Relaxed surfaces of RuAs2 (Pnnm)

Miller indices refer to the conventional cell with roughly a = 5.4 Å, b = 6.2 Å, c = 3.0 Å. A slab's termination, or an adsorbate's site, needn't be the most stable one. Unless it was free, the lattice is the bulk crystal's, which may come from another functional.

A (101) slab (12 As and 6 Ru atoms), relaxed in RPBE:
18
Lattice="6.2884 0 0 0 6.2736 0 0 0 20.6383" pbc="T T F"
As 4.049 4.013 7.325
As 0.904 5.398 7.325
Ru 1.784 3.212 7.771
Ru 4.928 6.198 7.771
As 2.641 0.856 7.989
As 5.785 2.281 7.989
As 2.531 3.998 9.913
As 5.675 5.412 9.913
Ru 3.369 0 10.319
Ru 0.224 3.137 10.319
As 1.062 0.861 10.725
As 4.206 2.275 10.725
As 0.952 3.993 12.65
As 4.096 5.418 12.65
Ru 1.809 0.075 12.867
Ru 4.953 3.062 12.867
As 5.833 0.876 13.314
As 2.689 2.261 13.314

A (101) slab with H added as an adsorbate (12 As, 1 H and 6 Ru atoms), relaxed in RPBE with the first 10 atoms held:
19
Lattice="0 6.2736 0 -6.2884 0 0 0 0 20.6383" pbc="T T F"
As -2.24 4.013 6.075
As -5.384 5.398 6.075
Ru -4.504 3.212 6.521
Ru -1.36 6.198 6.521
As -3.647 0.856 6.739
As -0.503 2.281 6.739
As -3.757 3.998 8.663
As -0.613 5.412 8.663
Ru -2.92 0 9.069
Ru -6.064 3.137 9.069
As -5.219 0.861 9.483
As -2.08 2.28 9.495
As -5.38 3.979 11.408
As -2.233 5.426 11.37
Ru -4.515 0.073 11.608
Ru -1.412 3.1 11.616
As -3.652 2.275 12.1
As -0.54 0.834 12.26
H -0.708 0.499 13.754

A (101) slab with H added as an adsorbate (12 As, 1 H and 6 Ru atoms), relaxed in RPBE with the first 10 atoms held:
19
Lattice="0 6.2736 0 -6.2884 0 0 0 0 20.6383" pbc="T T F"
As -2.24 4.013 6.075
As -5.384 5.398 6.075
Ru -4.504 3.212 6.521
Ru -1.36 6.198 6.521
As -3.647 0.856 6.739
As -0.503 2.281 6.739
As -3.757 3.998 8.663
As -0.613 5.412 8.663
Ru -2.92 0 9.069
Ru -6.064 3.137 9.069
As -5.225 0.866 9.469
As -2.094 2.273 9.452
As -2.125 5.467 11.396
As -5.298 4.037 11.46
Ru -4.422 0.107 11.613
Ru -1.242 3.129 11.69
As -3.517 2.294 11.966
As -0.379 0.921 12.063
H -1.119 3.557 13.266
